Relaxed surfaces of TiV3C2As2 (P3m1)

Miller indices refer to the conventional cell with roughly a = 3.1 Å, c = 11.6 Å. A slab's termination, or an adsorbate's site, needn't be the most stable one. Unless it was free, the lattice is the bulk crystal's, which may come from another functional.

A (0001) slab (4 As, 4 C, 2 Ti and 6 V atoms), relaxed in r2SCAN with the first 6 atoms held:
16
Lattice="3.1319 0 0 0 5.4246 0 0 0 26.1011" pbc="T T F"
Ti 0 0 11.273
Ti 1.566 2.712 11.273
As 0 1.808 13.181
As 1.566 4.52 13.181
V 0 0 14.922
V 1.566 2.712 14.922
As 0 0.147 7.302
V 1.566 4.572 9.1
V 0 1.729 9.162
C 1.566 0.891 10.127
C 0 3.625 10.092
C 1.566 0.914 16
C 0 3.606 15.981
V 1.566 4.447 16.919
V 0 1.886 16.998
As 1.566 2.856 18.79

A (0001) slab with O added as an adsorbate (8 As, 8 C, 1 O, 4 Ti and 12 V atoms), relaxed in r2SCAN with the first 22 atoms held:
33
Lattice="3.1319 5.4246 0 -3.1319 5.4246 0 0 0 26.1011" pbc="T T F"
As -1.566 2.856 6.061
As 1.566 2.856 6.061
V 0 1.886 7.853
V -1.566 4.447 7.932
V 1.566 4.447 7.932
V 0 7.311 7.853
C 0 3.606 8.87
C -1.566 6.338 8.851
C 1.566 6.338 8.851
C 0 9.031 8.87
V 0 0 9.929
V -1.566 2.712 9.929
V 1.566 2.712 9.929
V 0 5.425 9.929
As 0 1.808 11.67
As -1.566 4.52 11.67
As 1.566 4.52 11.67
As 0 7.233 11.67
Ti 0 0 13.578
Ti -1.566 2.712 13.578
Ti 1.566 2.712 13.578
Ti 0 5.425 13.578
C -0.013 3.629 14.709
C -1.566 6.306 14.669
C 0.014 9.052 14.709
C 1.566 6.334 14.754
V -1.566 4.58 15.683
V 0.169 1.801 15.755
V 1.568 4.337 15.817
V -0.17 7.226 15.754
O -1.565 8.097 16.781
As -2.916 5.455 17.584
As -0.218 5.454 17.585

A (0001) slab with O added as an adsorbate (8 As, 8 C, 1 O, 4 Ti and 12 V atoms), relaxed in r2SCAN with the first 22 atoms held:
33
Lattice="3.1319 5.4246 0 -3.1319 5.4246 0 0 0 26.1011" pbc="T T F"
As 0 0.147 6.052
As 0 5.572 6.052
V 0 1.729 7.912
V -1.566 4.572 7.85
V 1.566 4.572 7.85
V 0 7.154 7.912
C 0 3.625 8.842
C 0 9.049 8.842
C -1.566 6.315 8.877
C 1.566 6.315 8.877
Ti 0 0 10.023
Ti -1.566 2.712 10.023
Ti 1.566 2.712 10.023
Ti 0 5.425 10.023
As 0 1.808 11.931
As -1.566 4.52 11.931
As 1.566 4.52 11.931
As 0 7.233 11.931
V 0 0 13.672
V -1.566 2.712 13.672
V 1.566 2.712 13.672
V 0 5.425 13.672
C 0 3.613 14.749
C -1.554 6.342 14.702
C 1.554 6.342 14.701
C 0 9.019 14.684
V -1.732 4.52 15.736
V 1.732 4.521 15.736
V 0 7.306 15.687
V 0 1.63 15.807
O 0 10.811 16.778
As -1.36 8.163 17.588
As 1.359 8.162 17.588
